Relaxed structures: R-3 Pd20Te7(11-20) on Pm-3m MgAu(110)

2 cells of Pd20Te7(11-20) on 10 of MgAu(110), with [0001] along [1-11]; the film is strained by +0.1% and −3.2% in the plane and +2.6% along its normal. The learned potential PET-MAD placed the film on the substrate, for up to three pairs of terminations. DFT then relaxed up to 6 Å on each side of the interface, with the rest of the substrate held and the rest of the film rigid, and the same atoms of each slab alone.

The strained slab of R-3 Pd20Te7(11-20) alone (80 Pd and 28 Te atoms), relaxed in r2SCAN+rVV10:
108
Lattice="6.5066 9.2018 0 -13.0132 4.6009 0 0 0 25.6" pbc="T T F"
Te -1.547 5.641 7.244
Te -4.8 12.54 7.245
Te 1.346 3.11 7.369
Te -1.903 10.012 7.369
Pd -9.929 5.738 7.634
Pd -0.169 8.036 7.635
Pd -1.738 3.044 7.96
Te -7.229 5.122 8.006
Te 2.53 7.422 8.007
Pd -4.993 9.944 7.962
Pd 0.275 0.757 8.072
Pd -4.014 4.949 8.149
Pd -2.979 7.66 8.071
Pd -6.467 2.374 8.196
Pd 3.292 4.671 8.196
Pd -7.268 11.85 8.151
Pd -5.621 7.173 8.68
Pd 4.138 9.474 8.68
Pd -9.064 3.416 8.908
Pd 0.696 5.714 8.908
Te -3.902 2.52 9.297
Te -7.158 9.421 9.297
Pd -8.372 7.082 9.538
Pd 1.387 9.384 9.536
Pd 0.193 2.983 9.778
Pd -3.059 9.887 9.777
Pd -1.939 5.319 9.894
Pd -5.192 12.22 9.895
Pd -5.874 4.285 10.1
Pd 3.884 6.583 10.101
Pd -10.683 5.684 10.168
Pd -0.923 7.986 10.168
Te -0.506 0.531 10.666
Pd 2.442 4.251 10.677
Te -3.758 7.434 10.666
Pd -0.81 11.154 10.676
Pd -6.312 6.726 11.351
Pd 3.447 9.027 11.351
Pd -2.15 2.651 11.464
Pd -8.301 4.715 11.54
Pd 1.457 7.015 11.542
Pd -5.403 9.552 11.463
Te -0.083 4.88 11.651
Te -3.335 11.783 11.652
Pd -4.819 2.101 11.917
Pd -3.785 4.881 11.884
Pd -8.072 9.001 11.917
Pd -7.039 11.782 11.884
Te -9.789 6.913 12.23
Te -0.029 9.215 12.23
Pd -11.507 4.524 12.481
Pd -1.746 6.825 12.481
Pd 0.507 2.532 12.64
Pd -2.747 9.433 12.639
Te -6.041 4.729 13.153
Te 3.719 7.029 13.153
Pd 2.419 4.759 13.379
Pd -4.578 7.213 13.388
Pd 5.182 9.513 13.388
Pd -0.834 11.66 13.379
Pd -1.675 4.402 13.804
Pd -7.766 6.658 13.849
Pd 1.994 8.958 13.849
Pd -4.929 11.303 13.804
Te -3.093 2.174 14.086
Te -6.347 9.076 14.086
Pd -9.507 4.295 14.529
Pd 0.253 6.595 14.529
Pd -10.477 6.861 14.807
Pd -0.717 9.161 14.807
Te -12.254 4.52 14.982
Pd -4.189 4.782 15.034
Te -2.494 6.821 14.982
Pd -7.442 11.683 15.034
Pd -0.557 2.235 15.277
Pd -3.81 9.137 15.277
Pd -5.315 2.113 15.395
Pd -8.568 9.015 15.395
Te 0.956 4.302 15.615
Pd -6.951 4.571 15.633
Pd 2.809 6.871 15.633
Te -2.297 11.204 15.615
Pd -5.837 7.225 15.944
Pd 3.923 9.526 15.944
Pd -1.271 5.295 16.632
Pd -4.524 12.197 16.632
Pd -2.808 3.114 16.866
Pd -6.061 10.015 16.866
Te -8.973 6.022 17.064
Te 0.786 8.323 17.064
Pd -11.637 5.612 17.323
Pd -1.877 7.912 17.323
Pd -10.356 8.23 17.462
Pd -0.596 10.531 17.462
Pd -3.788 5.786 17.584
Pd -7.042 12.687 17.584
Te -5.344 3.503 17.7
Te -8.597 10.404 17.7
Pd -8.585 3.567 17.785
Pd 1.175 5.868 17.785
Pd -0.114 3.211 17.907
Pd -3.367 10.112 17.907
Pd -7.622 8.051 18.055
Pd 2.138 10.352 18.055
Pd -6.539 5.648 18.241
Pd 3.221 7.949 18.241
Te -1.666 1.12 18.385
Te -4.919 8.021 18.385
